Relaxed crystal structures

Li4Ni2Fe5O12 (P21), relaxed in r2SCAN+U:
{"group": "P2_1", "cell": {"a": 5.109, "b": 8.773, "c": 9.686, "beta": 99.22}, "sites": [["Li", "2a", 0.0011, 0, 0.2438], ["Li", "2a", 0.0131, 0.824, 0.7575], ["Li", "2a", 0.2599, 0.9942, 0.9974], ["Li", "2a", 0.4838, 0.8093, 0.2469], ["Ni", "2a", 0.2532, 0.156, 0.5047], ["Ni", "2a", 0.2511, 0.6606, 0.0035], ["Fe", "2a", 0.0173, 0.1497, 0.7607], ["Fe", "2a", 0.2441, 0.8282, 0.5022], ["Fe", "2a", 0.2508, 0.3341, 0.004], ["Fe", "2a", 0.2596, 0.4874, 0.4961], ["Fe", "2a", 0.4937, 0.1604, 0.2424], ["O", "2a", 0.0992, 0.9907, 0.62], ["O", "2a", 0.1149, 0.3248, 0.6205], ["O", "2a", 0.1157, 0.5052, 0.1101], ["O", "2a", 0.1213, 0.8105, 0.1183], ["O", "2a", 0.1443, 0.1713, 0.1308], ["O", "2a", 0.1416, 0.6571, 0.6231], ["O", "2a", 0.3512, 0.6629, 0.3805], ["O", "2a", 0.3568, 0.1773, 0.8769], ["O", "2a", 0.3615, 0.5082, 0.8855], ["O", "2a", 0.3744, 0.8077, 0.888], ["O", "2a", 0.3847, 0.9924, 0.3783], ["O", "2a", 0.3902, 0.3174, 0.3849]]}

Li4Ni2Fe5O12 (P21), relaxed in r2SCANh:
{"group": "P2_1", "cell": {"a": 5.078, "b": 8.725, "c": 9.64, "beta": 99.22}, "sites": [["Li", "2a", 0.0013, 0, 0.2446], ["Li", "2a", 0.0127, 0.8246, 0.7569], ["Li", "2a", 0.2595, 0.9941, 0.9981], ["Li", "2a", 0.4839, 0.8107, 0.2476], ["Ni", "2a", 0.253, 0.1569, 0.5045], ["Ni", "2a", 0.2511, 0.6613, 0.0035], ["Fe", "2a", 0.019, 0.1498, 0.7614], ["Fe", "2a", 0.2431, 0.829, 0.5022], ["Fe", "2a", 0.2511, 0.3354, 0.0041], ["Fe", "2a", 0.2608, 0.4883, 0.4955], ["Fe", "2a", 0.4933, 0.1616, 0.2419], ["O", "2a", 0.0993, 0.9918, 0.6202], ["O", "2a", 0.1153, 0.3257, 0.6207], ["O", "2a", 0.1166, 0.5062, 0.1101], ["O", "2a", 0.1217, 0.8107, 0.118], ["O", "2a", 0.1445, 0.172, 0.1306], ["O", "2a", 0.1412, 0.6581, 0.6231], ["O", "2a", 0.3519, 0.6637, 0.3807], ["O", "2a", 0.3572, 0.1779, 0.877], ["O", "2a", 0.3612, 0.5094, 0.8857], ["O", "2a", 0.3739, 0.8081, 0.8885], ["O", "2a", 0.3846, 0.9933, 0.378], ["O", "2a", 0.3903, 0.3184, 0.3844]]}
